Relaxed surfaces of InZr3N2 (P63/mmc)

Miller indices refer to the conventional cell with roughly a = 3.3 Å, c = 20.4 Å. A slab's termination, or an adsorbate's site, needn't be the most stable one. Unless it was free, the lattice is the bulk crystal's, which may come from another functional.

A (10-10) slab (6 In, 12 N and 18 Zr atoms), relaxed in RPBE with the first 20 atoms held:
36
Lattice="3.2894 0 0 0 20.5328 0 0 0 26.3949" pbc="T T F"
Zr 0 2.606 11.298
Zr 0 7.66 11.298
N 0 11.597 11.298
N 0 19.202 11.298
N 1.645 1.331 12.248
N 1.645 8.935 12.248
Zr 1.645 12.872 12.248
Zr 1.645 17.927 12.248
Zr 0 0 13.197
In 0 5.133 13.197
Zr 0 10.266 13.197
In 0 15.4 13.197
Zr 1.645 2.606 14.147
Zr 1.645 7.66 14.147
N 1.645 11.597 14.147
N 1.645 19.202 14.147
N 0 1.331 15.097
N 0 8.935 15.097
Zr 0 12.872 15.097
Zr 0 17.927 15.097
In 0 5.133 7.578
Zr 1.645 2.533 8.631
Zr 1.645 7.734 8.631
N 0 1.243 9.339
N 0 9.023 9.339
In 1.645 5.133 10.377
Zr 1.645 0.06 10.471
Zr 1.645 10.207 10.471
Zr 1.645 10.326 15.924
Zr 1.645 20.473 15.924
In 1.645 15.4 16.018
N 0 11.509 17.056
N 0 19.29 17.056
Zr 1.645 12.799 17.764
Zr 1.645 18 17.764
In 0 15.4 18.817

A (10-10) slab (6 In, 12 N and 18 Zr atoms), relaxed in RPBE with the first 20 atoms held:
36
Lattice="3.2894 0 0 0 20.5328 0 0 0 26.3949" pbc="T T F"
In 0 5.133 6.328
Zr 1.645 2.533 7.381
Zr 1.645 7.734 7.381
N 0 1.243 8.089
N 0 9.023 8.089
In 1.645 5.133 9.127
Zr 1.645 0.06 9.221
Zr 1.645 10.207 9.221
Zr 0 2.606 10.048
Zr 0 7.66 10.048
N 0 11.597 10.048
N 0 19.202 10.048
N 1.645 1.331 10.998
N 1.645 8.935 10.998
Zr 1.645 12.872 10.998
Zr 1.645 17.927 10.998
Zr 0 0 11.947
In 0 5.133 11.947
Zr 0 10.266 11.947
In 0 15.4 11.947
N 1.645 11.655 12.817
N 1.645 19.145 12.817
Zr 1.645 2.477 12.903
Zr 1.645 7.79 12.903
N 0 1.377 13.887
N 0 8.889 13.887
Zr 0 12.933 13.858
Zr 0 17.867 13.858
Zr 1.645 10.377 14.654
Zr 1.645 20.423 14.654
In 1.645 15.4 14.79
N 0 11.531 15.798
N 0 19.268 15.798
Zr 1.645 12.805 16.513
Zr 1.645 17.995 16.513
In 0 15.4 17.583

A (10-10) slab with O added as an adsorbate (12 In, 24 N, 1 O and 36 Zr atoms), relaxed in RPBE with the first 40 atoms held:
73
Lattice="6.5788 0 0 0 20.5328 0 0 0 26.3949" pbc="T T F"
In 0 5.133 6.328
In 3.289 5.133 6.328
Zr 1.645 2.533 7.381
Zr 4.934 2.533 7.381
Zr 1.645 7.734 7.381
Zr 4.934 7.734 7.381
N 0 1.243 8.089
N 3.289 1.243 8.089
N 0 9.023 8.089
N 3.289 9.023 8.089
In 1.645 5.133 9.127
In 4.934 5.133 9.127
Zr 1.645 0.06 9.221
Zr 4.934 0.06 9.221
Zr 1.645 10.207 9.221
Zr 4.934 10.207 9.221
Zr 0 2.606 10.048
Zr 3.289 2.606 10.048
Zr 0 7.66 10.048
Zr 3.289 7.66 10.048
N 0 11.597 10.048
N 3.289 11.597 10.048
N 0 19.202 10.048
N 3.289 19.202 10.048
N 1.645 1.331 10.998
N 4.934 1.331 10.998
N 1.645 8.935 10.998
N 4.934 8.935 10.998
Zr 1.645 12.872 10.998
Zr 4.934 12.872 10.998
Zr 1.645 17.927 10.998
Zr 4.934 17.927 10.998
Zr 0 0 11.947
Zr 3.289 0 11.947
In 0 5.133 11.947
In 3.289 5.133 11.947
Zr 0 10.266 11.947
Zr 3.289 10.266 11.947
In 0 15.4 11.947
In 3.289 15.4 11.947
N 1.642 11.657 12.818
N 4.937 11.657 12.818
N 1.643 19.137 12.822
N 4.936 19.137 12.822
Zr 1.643 2.479 12.895
Zr 4.936 2.479 12.895
Zr 1.641 7.783 12.891
Zr 4.937 7.783 12.891
Zr 0 12.915 13.844
Zr 3.289 12.921 13.846
N 0 1.387 13.885
N 3.29 1.384 13.881
N 0 8.887 13.895
N 3.289 8.891 13.875
Zr 0 17.845 13.862
Zr 3.29 17.858 13.862
Zr 1.635 10.384 14.649
Zr 4.944 10.384 14.649
Zr 1.647 20.424 14.645
Zr 4.933 20.424 14.645
In 1.661 15.376 14.816
In 4.918 15.376 14.817
N 3.289 11.51 15.713
N 0 11.552 15.804
N 0 19.291 15.787
N 3.29 19.279 15.785
Zr 1.621 18.014 16.505
Zr 4.959 18.014 16.504
Zr 1.716 12.819 16.595
Zr 4.863 12.819 16.595
In 0 15.426 17.577
In 3.29 15.681 17.724
O 3.29 13.366 17.886
